Relaxed surfaces of YPd8Au2 (C2/m)

Miller indices refer to the conventional cell with roughly a = 14.5 Å, b = 4.1 Å, c = 6.4 Å, beta = 105.5°. A slab's termination, or an adsorbate's site, needn't be the most stable one. Unless it was free, the lattice is the bulk crystal's, which may come from another functional.

A (51-1) slab (8 Au, 32 Pd and 4 Y atoms), relaxed in RPBE:
44
Lattice="7.6698 0 0 0.4543 10.3997 0 0 0 22.4233" pbc="T T F"
Y 1.675 0.147 7.59
Pd 6.563 1.098 7.665
Pd 3.899 2.056 7.737
Pd 1.122 3.033 7.669
Pd 6.001 3.993 7.673
Au 3.291 4.886 7.683
Au 0.495 5.824 7.651
Pd 2.694 7.71 7.744
Pd 7.603 8.627 7.743
Pd 4.872 9.61 7.746
Pd 5.41 6.795 7.758
Pd 4.91 0.811 10.021
Pd 2.214 1.767 9.989
Y 7.103 2.735 9.983
Pd 4.342 3.668 10.044
Pd 6.563 5.598 10.05
Pd 3.207 9.344 10.028
Pd 0.494 10.272 9.975
Pd 1.658 4.633 10.067
Pd 3.798 6.52 10.091
Au 1.088 7.452 10.074
Au 5.936 8.393 10.069
Au 3.265 0.566 12.349
Pd 0.555 1.498 12.332
Pd 5.46 2.42 12.374
Pd 2.695 3.385 12.356
Pd 7.681 4.35 12.379
Y 4.92 5.283 12.44
Pd 2.139 6.251 12.434
Pd 7.113 7.207 12.402
Pd 4.314 8.145 12.448
Pd 1.601 9.074 12.395
Au 6.542 10.025 12.354
Pd 1.659 0.309 14.679
Pd 6.613 1.223 14.665
Au 1.063 3.132 14.74
Pd 0.454 5.962 14.686
Pd 7.605 8.808 14.677
Pd 4.874 9.791 14.68
Au 3.858 2.194 14.773
Pd 6.023 4.025 14.75
Pd 3.231 4.986 14.754
Pd 5.46 6.921 14.758
Y 2.678 7.872 14.833

A (51-1) slab with H added as an adsorbate (8 Au, 1 H, 32 Pd and 4 Y atoms), relaxed in RPBE with the first 22 atoms held:
45
Lattice="7.6698 0 0 0.4543 10.3997 0 0 0 22.4233" pbc="T T F"
Y 1.675 0.147 6.34
Pd 6.563 1.098 6.415
Pd 1.122 3.033 6.419
Pd 6.001 3.993 6.423
Au 3.291 4.886 6.433
Au 0.495 5.824 6.401
Pd 3.899 2.056 6.487
Pd 5.41 6.795 6.508
Pd 2.694 7.71 6.494
Pd 7.603 8.627 6.493
Pd 4.872 9.61 6.496
Pd 2.214 1.767 8.739
Y 7.103 2.735 8.733
Pd 0.494 10.272 8.725
Pd 4.91 0.811 8.771
Pd 4.342 3.668 8.794
Pd 1.658 4.633 8.817
Pd 6.563 5.598 8.8
Pd 3.798 6.52 8.841
Au 1.088 7.452 8.824
Au 5.936 8.393 8.819
Pd 3.207 9.344 8.778
Au 3.263 0.565 11.099
Pd 0.554 1.495 11.081
Pd 5.458 2.424 11.127
Pd 2.695 3.389 11.106
Pd 7.675 4.348 11.128
Pd 1.603 9.071 11.145
Au 6.539 10.026 11.102
Y 4.921 5.281 11.207
Pd 2.14 6.249 11.182
Pd 7.106 7.207 11.154
Pd 4.314 8.141 11.195
Pd 1.654 0.312 13.431
Pd 6.605 1.224 13.413
Pd 0.477 5.958 13.422
Pd 7.602 8.817 13.419
Pd 4.869 9.78 13.425
Au 3.851 2.171 13.521
Au 1.049 3.128 13.478
Pd 6.029 4.019 13.576
Pd 3.215 4.965 13.56
Pd 5.481 6.943 13.562
Y 2.675 7.874 13.58
H 4.896 5.339 14.152

A (51-1) slab with H added as an adsorbate (8 Au, 1 H, 32 Pd and 4 Y atoms), relaxed in RPBE with the first 22 atoms held:
45
Lattice="7.6698 0 0 0.4543 10.3997 0 0 0 22.4233" pbc="T T F"
Y 1.675 0.147 6.34
Pd 6.563 1.098 6.415
Pd 1.122 3.033 6.419
Pd 6.001 3.993 6.423
Au 3.291 4.886 6.433
Au 0.495 5.824 6.401
Pd 3.899 2.056 6.487
Pd 5.41 6.795 6.508
Pd 2.694 7.71 6.494
Pd 7.603 8.627 6.493
Pd 4.872 9.61 6.496
Pd 2.214 1.767 8.739
Y 7.103 2.735 8.733
Pd 0.494 10.272 8.725
Pd 4.91 0.811 8.771
Pd 4.342 3.668 8.794
Pd 1.658 4.633 8.817
Pd 6.563 5.598 8.8
Pd 3.798 6.52 8.841
Au 1.088 7.452 8.824
Au 5.936 8.393 8.819
Pd 3.207 9.344 8.778
Au 3.258 0.568 11.102
Pd 0.55 1.503 11.088
Pd 5.456 2.421 11.132
Pd 2.695 3.384 11.111
Pd 7.679 4.351 11.136
Au 6.536 10.028 11.115
Y 4.92 5.284 11.186
Pd 2.138 6.251 11.184
Pd 7.112 7.209 11.158
Pd 4.311 8.147 11.197
Pd 1.598 9.079 11.15
Pd 0.455 5.963 13.435
Pd 4.849 9.785 13.434
Pd 1.672 0.328 13.453
Pd 6.591 1.238 13.459
Au 3.864 2.197 13.521
Au 1.061 3.15 13.496
Pd 6.02 4.038 13.511
Pd 3.236 4.982 13.505
Pd 5.458 6.914 13.51
Pd 7.598 8.79 13.462
Y 2.686 7.853 13.58
H 0.495 10.376 14.143

A (51-1) slab with H added as an adsorbate (8 Au, 1 H, 32 Pd and 4 Y atoms), relaxed in RPBE with the first 22 atoms held:
45
Lattice="7.6698 0 0 0.4543 10.3997 0 0 0 22.4233" pbc="T T F"
Y 1.675 0.147 6.34
Pd 6.563 1.098 6.415
Pd 1.122 3.033 6.419
Pd 6.001 3.993 6.423
Au 3.291 4.886 6.433
Au 0.495 5.824 6.401
Pd 3.899 2.056 6.487
Pd 5.41 6.795 6.508
Pd 2.694 7.71 6.494
Pd 7.603 8.627 6.493
Pd 4.872 9.61 6.496
Pd 2.214 1.767 8.739
Y 7.103 2.735 8.733
Pd 0.494 10.272 8.725
Pd 4.91 0.811 8.771
Pd 4.342 3.668 8.794
Pd 1.658 4.633 8.817
Pd 6.563 5.598 8.8
Pd 3.798 6.52 8.841
Au 1.088 7.452 8.824
Au 5.936 8.393 8.819
Pd 3.207 9.344 8.778
Au 3.262 0.571 11.103
Pd 0.56 1.496 11.096
Pd 5.463 2.423 11.126
Pd 2.698 3.39 11.108
Pd 7.682 4.352 11.129
Au 6.537 10.028 11.112
Y 4.922 5.291 11.188
Pd 2.136 6.251 11.179
Pd 7.108 7.213 11.155
Pd 4.31 8.154 11.205
Pd 1.597 9.082 11.156
Pd 6.626 1.242 13.415
Pd 0.439 5.976 13.437
Pd 7.603 8.822 13.437
Pd 1.646 0.35 13.484
Au 3.867 2.229 13.521
Au 1.059 3.164 13.493
Pd 6.02 4.042 13.506
Pd 3.232 4.996 13.508
Pd 5.451 6.936 13.52
Pd 4.901 9.821 13.469
Y 2.664 7.836 13.558
H 3.431 10.048 14.361

A (51-1) slab with S added as an adsorbate (8 Au, 32 Pd, 1 S and 4 Y atoms), relaxed in RPBE with the first 22 atoms held:
45
Lattice="7.6698 0 0 0.4543 10.3997 0 0 0 22.4233" pbc="T T F"
Y 1.675 0.147 6.34
Pd 6.563 1.098 6.415
Pd 1.122 3.033 6.419
Pd 6.001 3.993 6.423
Au 3.291 4.886 6.433
Au 0.495 5.824 6.401
Pd 3.899 2.056 6.487
Pd 5.41 6.795 6.508
Pd 2.694 7.71 6.494
Pd 7.603 8.627 6.493
Pd 4.872 9.61 6.496
Pd 2.214 1.767 8.739
Y 7.103 2.735 8.733
Pd 0.494 10.272 8.725
Pd 4.91 0.811 8.771
Pd 4.342 3.668 8.794
Pd 1.658 4.633 8.817
Pd 6.563 5.598 8.8
Pd 3.798 6.52 8.841
Au 1.088 7.452 8.824
Au 5.936 8.393 8.819
Pd 3.207 9.344 8.778
Au 3.25 0.575 11.104
Pd 0.542 1.495 11.103
Pd 2.685 3.386 11.107
Pd 7.665 4.36 11.133
Au 6.528 10.034 11.115
Pd 5.462 2.419 11.155
Y 4.9 5.282 11.184
Pd 2.121 6.25 11.182
Pd 7.086 7.211 11.159
Pd 4.298 8.149 11.194
Pd 1.595 9.079 11.151
Pd 0.427 5.965 13.431
Pd 4.819 9.789 13.431
Pd 1.698 0.363 13.479
Pd 6.558 1.269 13.516
Au 3.849 2.235 13.506
Au 1.044 3.185 13.48
Pd 5.995 4.06 13.522
Pd 3.203 5.008 13.515
Pd 5.411 6.896 13.531
Pd 7.529 8.712 13.459
Y 2.689 7.843 13.589
S 0.481 10.293 14.959

A (51-1) slab with S added as an adsorbate (8 Au, 32 Pd, 1 S and 4 Y atoms), relaxed in RPBE with the first 22 atoms held:
45
Lattice="7.6698 0 0 0.4543 10.3997 0 0 0 22.4233" pbc="T T F"
Y 1.675 0.147 6.34
Pd 6.563 1.098 6.415
Pd 1.122 3.033 6.419
Pd 6.001 3.993 6.423
Au 3.291 4.886 6.433
Au 0.495 5.824 6.401
Pd 3.899 2.056 6.487
Pd 5.41 6.795 6.508
Pd 2.694 7.71 6.494
Pd 7.603 8.627 6.493
Pd 4.872 9.61 6.496
Pd 2.214 1.767 8.739
Y 7.103 2.735 8.733
Pd 0.494 10.272 8.725
Pd 4.91 0.811 8.771
Pd 4.342 3.668 8.794
Pd 1.658 4.633 8.817
Pd 6.563 5.598 8.8
Pd 3.798 6.52 8.841
Au 1.088 7.452 8.824
Au 5.936 8.393 8.819
Pd 3.207 9.344 8.778
Au 3.269 0.556 11.086
Pd 0.545 1.476 11.075
Pd 2.683 3.369 11.11
Pd 7.655 4.346 11.135
Pd 1.622 9.051 11.138
Au 6.536 10.02 11.095
Pd 5.462 2.438 11.151
Y 4.919 5.273 11.217
Pd 2.148 6.237 11.175
Pd 7.105 7.208 11.151
Pd 4.314 8.123 11.191
Pd 1.676 0.279 13.423
Pd 6.569 1.193 13.42
Pd 0.477 5.954 13.412
Pd 7.672 8.857 13.404
Pd 4.863 9.775 13.425
Au 3.827 2.115 13.52
Au 0.941 3.043 13.451
Pd 3.024 4.831 13.523
Pd 5.611 7.105 13.537
Y 2.685 7.833 13.599
Pd 5.964 4.019 13.68
S 4.687 5.557 14.895

A (51-1) slab with S added as an adsorbate (8 Au, 32 Pd, 1 S and 4 Y atoms), relaxed in RPBE with the first 22 atoms held:
45
Lattice="7.6698 0 0 0.4543 10.3997 0 0 0 22.4233" pbc="T T F"
Y 1.675 0.147 6.34
Pd 6.563 1.098 6.415
Pd 1.122 3.033 6.419
Pd 6.001 3.993 6.423
Au 3.291 4.886 6.433
Au 0.495 5.824 6.401
Pd 3.899 2.056 6.487
Pd 5.41 6.795 6.508
Pd 2.694 7.71 6.494
Pd 7.603 8.627 6.493
Pd 4.872 9.61 6.496
Pd 2.214 1.767 8.739
Y 7.103 2.735 8.733
Pd 0.494 10.272 8.725
Pd 4.91 0.811 8.771
Pd 4.342 3.668 8.794
Pd 1.658 4.633 8.817
Pd 6.563 5.598 8.8
Pd 3.798 6.52 8.841
Au 1.088 7.452 8.824
Au 5.936 8.393 8.819
Pd 3.207 9.344 8.778
Au 3.255 0.564 11.088
Pd 0.55 1.492 11.079
Pd 5.451 2.423 11.114
Pd 2.701 3.392 11.099
Pd 7.693 4.343 11.119
Au 6.535 10.03 11.103
Y 4.932 5.282 11.182
Pd 2.139 6.261 11.2
Pd 7.108 7.205 11.153
Pd 4.302 8.123 11.235
Pd 1.594 9.065 11.166
Pd 1.656 0.313 13.425
Pd 6.576 1.276 13.41
Pd 4.816 9.825 13.422
Au 3.844 2.212 13.515
Au 1.084 3.09 13.47
Pd 6.016 4.017 13.48
Pd 3.275 5.017 13.5
Pd 0.49 5.816 13.466
Pd 7.57 8.984 13.491
Pd 5.469 7.015 13.59
Y 2.642 7.885 13.634
S 7.339 7.291 14.988

A (112) slab (8 Au, 32 Pd and 4 Y atoms), relaxed in RPBE:
44
Lattice="7.6105 0 0 -0.5692 10.4714 0 0 0 22.444" pbc="T T F"
Y 5.354 6.359 7.629
Pd 4.299 0.697 7.679
Au 2.131 2.592 7.653
Pd 2.625 5.43 7.726
Pd 0.485 7.342 7.724
Pd 3.164 8.301 7.679
Pd 5.922 9.273 7.674
Au 1.004 10.197 7.658
Pd 6.998 1.616 7.764
Pd 4.828 3.515 7.767
Pd -0.075 4.451 7.773
Pd 7.547 0.081 10.046
Pd 2.63 1.033 10.027
Pd 3.702 6.708 10.032
Pd 6.41 7.655 10.003
Pd 1.508 8.634 10.03
Y 4.247 9.599 10.007
Pd 5.384 1.995 10.074
Au 0.464 2.918 10.105
Pd 3.197 3.897 10.051
Pd 5.861 4.824 10.06
Au 1 5.786 10.051
Au -0.125 8.98 12.339
Pd 5.888 0.393 12.417
Pd 0.971 1.345 12.398
Y 3.702 2.298 12.437
Pd 6.442 3.263 12.414
Pd 1.539 4.243 12.441
Pd 4.247 5.189 12.412
Au 6.949 6.111 12.393
Pd 2.089 7.073 12.384
Pd 4.752 8 12.393
Pd 2.565 9.902 12.37
Pd -0.146 4.556 14.72
Pd 5.324 6.467 14.718
Pd 0.414 7.446 14.671
Pd 3.121 8.382 14.677
Pd 0.951 10.281 14.68
Pd 4.219 0.728 14.765
Au 6.945 1.7 14.786
Pd 2.027 2.624 14.77
Pd 4.785 3.596 14.765
Y 2.595 5.538 14.815
Au 5.818 9.305 14.791

A (112) slab with H added as an adsorbate (8 Au, 1 H, 32 Pd and 4 Y atoms), relaxed in RPBE with the first 22 atoms held:
45
Lattice="7.6105 0 0 -0.5692 10.4714 0 0 0 22.444" pbc="T T F"
Pd 4.299 0.697 6.429
Au 2.131 2.592 6.403
Y 5.354 6.359 6.379
Pd 3.164 8.301 6.429
Pd 5.922 9.273 6.424
Au 1.004 10.197 6.408
Pd 6.998 1.616 6.514
Pd 4.828 3.515 6.517
Pd -0.075 4.451 6.523
Pd 2.625 5.43 6.476
Pd 0.485 7.342 6.474
Pd 7.547 0.081 8.796
Pd 2.63 1.033 8.777
Pd 5.384 1.995 8.824
Pd 3.197 3.897 8.801
Pd 5.861 4.824 8.81
Au 1 5.786 8.801
Pd 3.702 6.708 8.782
Pd 6.41 7.655 8.753
Pd 1.508 8.634 8.78
Y 4.247 9.599 8.757
Au 0.464 2.918 8.855
Pd 0.971 1.349 11.148
Au 6.939 6.111 11.14
Pd 2.077 7.077 11.141
Pd 4.741 8 11.14
Au -0.132 8.982 11.088
Pd 2.563 9.91 11.121
Pd 5.879 0.398 11.167
Y 3.699 2.297 11.209
Pd 6.433 3.27 11.163
Pd 1.541 4.241 11.195
Pd 4.236 5.19 11.162
Pd 0.402 7.432 13.421
Pd 3.101 8.406 13.427
Pd 0.929 10.252 13.422
Au 6.943 1.705 13.522
Pd -0.147 4.565 13.463
Pd 5.304 6.487 13.46
Au 5.795 9.306 13.533
Pd 4.217 0.717 13.602
Pd 1.982 2.618 13.583
Pd 4.8 3.632 13.566
Y 2.59 5.549 13.566
H 3.663 2.349 14.165

A (112) slab with H added as an adsorbate (8 Au, 1 H, 32 Pd and 4 Y atoms), relaxed in RPBE with the first 22 atoms held:
45
Lattice="7.6105 0 0 -0.5692 10.4714 0 0 0 22.444" pbc="T T F"
Pd 4.299 0.697 6.429
Au 2.131 2.592 6.403
Y 5.354 6.359 6.379
Pd 3.164 8.301 6.429
Pd 5.922 9.273 6.424
Au 1.004 10.197 6.408
Pd 6.998 1.616 6.514
Pd 4.828 3.515 6.517
Pd -0.075 4.451 6.523
Pd 2.625 5.43 6.476
Pd 0.485 7.342 6.474
Pd 7.547 0.081 8.796
Pd 2.63 1.033 8.777
Pd 5.384 1.995 8.824
Pd 3.197 3.897 8.801
Pd 5.861 4.824 8.81
Au 1 5.786 8.801
Pd 3.702 6.708 8.782
Pd 6.41 7.655 8.753
Pd 1.508 8.634 8.78
Y 4.247 9.599 8.757
Au 0.464 2.918 8.855
Pd 0.977 1.345 11.145
Pd 2.078 7.078 11.144
Pd 4.748 8.006 11.143
Au -0.126 8.985 11.088
Pd 2.568 9.899 11.136
Pd 5.889 0.405 11.163
Y 3.703 2.309 11.184
Pd 6.439 3.269 11.159
Pd 1.537 4.248 11.187
Pd 4.243 5.202 11.167
Au 6.941 6.119 11.156
Pd 0.447 7.456 13.421
Pd 0.967 10.295 13.423
Pd 4.23 0.766 13.513
Au 6.95 1.722 13.53
Pd 2.029 2.631 13.523
Pd 4.781 3.629 13.517
Pd -0.152 4.563 13.463
Pd 5.36 6.511 13.505
Pd 3.14 8.425 13.481
Au 5.855 9.35 13.536
Y 2.576 5.517 13.556
H 4.095 7.287 14.402

A (112) slab with S added as an adsorbate (8 Au, 32 Pd, 1 S and 4 Y atoms), relaxed in RPBE with the first 22 atoms held:
45
Lattice="7.6105 0 0 -0.5692 10.4714 0 0 0 22.444" pbc="T T F"
Pd 4.299 0.697 6.429
Au 2.131 2.592 6.403
Y 5.354 6.359 6.379
Pd 3.164 8.301 6.429
Pd 5.922 9.273 6.424
Au 1.004 10.197 6.408
Pd 6.998 1.616 6.514
Pd 4.828 3.515 6.517
Pd -0.075 4.451 6.523
Pd 2.625 5.43 6.476
Pd 0.485 7.342 6.474
Pd 7.547 0.081 8.796
Pd 2.63 1.033 8.777
Pd 5.384 1.995 8.824
Pd 3.197 3.897 8.801
Pd 5.861 4.824 8.81
Au 1 5.786 8.801
Pd 3.702 6.708 8.782
Pd 6.41 7.655 8.753
Pd 1.508 8.634 8.78
Y 4.247 9.599 8.757
Au 0.464 2.918 8.855
Au -0.14 8.989 11.096
Pd 2.54 9.918 11.129
Pd 5.864 0.41 11.166
Pd 0.944 1.337 11.171
Y 3.674 2.313 11.179
Pd 6.421 3.279 11.152
Pd 1.512 4.252 11.196
Pd 4.212 5.211 11.157
Au 6.918 6.126 11.151
Pd 2.056 7.079 11.153
Pd 4.739 8.021 11.152
Pd 3.176 8.411 13.438
Pd 4.213 0.798 13.524
Au 6.913 1.753 13.525
Pd 1.99 2.662 13.529
Pd 4.743 3.629 13.506
Pd -0.195 4.583 13.468
Pd 5.253 6.479 13.462
Pd 0.293 7.403 13.497
Au 5.793 9.36 13.525
Pd 0.916 10.336 13.522
Y 2.554 5.509 13.583
S 1.513 8.645 14.964

A (112) slab with S added as an adsorbate (8 Au, 32 Pd, 1 S and 4 Y atoms), relaxed in RPBE with the first 22 atoms held:
45
Lattice="7.6105 0 0 -0.5692 10.4714 0 0 0 22.444" pbc="T T F"
Pd 4.299 0.697 6.429
Au 2.131 2.592 6.403
Y 5.354 6.359 6.379
Pd 3.164 8.301 6.429
Pd 5.922 9.273 6.424
Au 1.004 10.197 6.408
Pd 6.998 1.616 6.514
Pd 4.828 3.515 6.517
Pd -0.075 4.451 6.523
Pd 2.625 5.43 6.476
Pd 0.485 7.342 6.474
Pd 7.547 0.081 8.796
Pd 2.63 1.033 8.777
Pd 5.384 1.995 8.824
Pd 3.197 3.897 8.801
Pd 5.861 4.824 8.81
Au 1 5.786 8.801
Pd 3.702 6.708 8.782
Pd 6.41 7.655 8.753
Pd 1.508 8.634 8.78
Y 4.247 9.599 8.757
Au 0.464 2.918 8.855
Pd 0.974 1.352 11.145
Au 6.952 6.12 11.142
Au -0.117 8.984 11.093
Pd 2.576 9.89 11.117
Pd 5.89 0.399 11.151
Y 3.696 2.302 11.171
Pd 6.438 3.264 11.159
Pd 1.542 4.251 11.207
Pd 4.241 5.219 11.198
Pd 2.083 7.07 11.165
Pd 4.769 7.999 11.151
Pd 3.175 8.376 13.426
Pd 0.987 10.33 13.407
Pd 4.215 0.744 13.496
Au 6.933 1.662 13.527
Pd 2.025 2.633 13.529
Pd 4.733 3.587 13.521
Pd -0.178 4.402 13.485
Pd 5.384 6.49 13.541
Pd 0.488 7.622 13.525
Au 5.814 9.359 13.526
Y 2.578 5.538 13.605
S 7.194 6.098 14.971

A (112) slab with S added as an adsorbate (8 Au, 32 Pd, 1 S and 4 Y atoms), relaxed in RPBE with the first 22 atoms held:
45
Lattice="7.6105 0 0 -0.5692 10.4714 0 0 0 22.444" pbc="T T F"
Pd 4.299 0.697 6.429
Au 2.131 2.592 6.403
Y 5.354 6.359 6.379
Pd 3.164 8.301 6.429
Pd 5.922 9.273 6.424
Au 1.004 10.197 6.408
Pd 6.998 1.616 6.514
Pd 4.828 3.515 6.517
Pd -0.075 4.451 6.523
Pd 2.625 5.43 6.476
Pd 0.485 7.342 6.474
Pd 7.547 0.081 8.796
Pd 2.63 1.033 8.777
Pd 5.384 1.995 8.824
Pd 3.197 3.897 8.801
Pd 5.861 4.824 8.81
Au 1 5.786 8.801
Pd 3.702 6.708 8.782
Pd 6.41 7.655 8.753
Pd 1.508 8.634 8.78
Y 4.247 9.599 8.757
Au 0.464 2.918 8.855
Pd 0.965 1.35 11.147
Au 6.938 6.118 11.13
Pd 2.084 7.07 11.141
Pd 4.738 8.006 11.14
Au -0.135 8.983 11.081
Pd 2.567 9.921 11.145
Pd 5.854 0.388 11.173
Y 3.709 2.295 11.214
Pd 6.448 3.281 11.178
Pd 1.558 4.246 11.185
Pd 4.235 5.185 11.161
Pd 0.423 7.454 13.415
Pd 3.102 8.4 13.434
Pd 0.897 10.234 13.423
Au 6.868 1.644 13.505
Pd 1.804 2.599 13.534
Pd -0.075 4.644 13.466
Pd 5.331 6.512 13.457
Au 5.788 9.293 13.543
Pd 4.97 3.732 13.563
Y 2.634 5.557 13.584
Pd 4.174 0.718 13.714
S 3.565 2.596 14.942
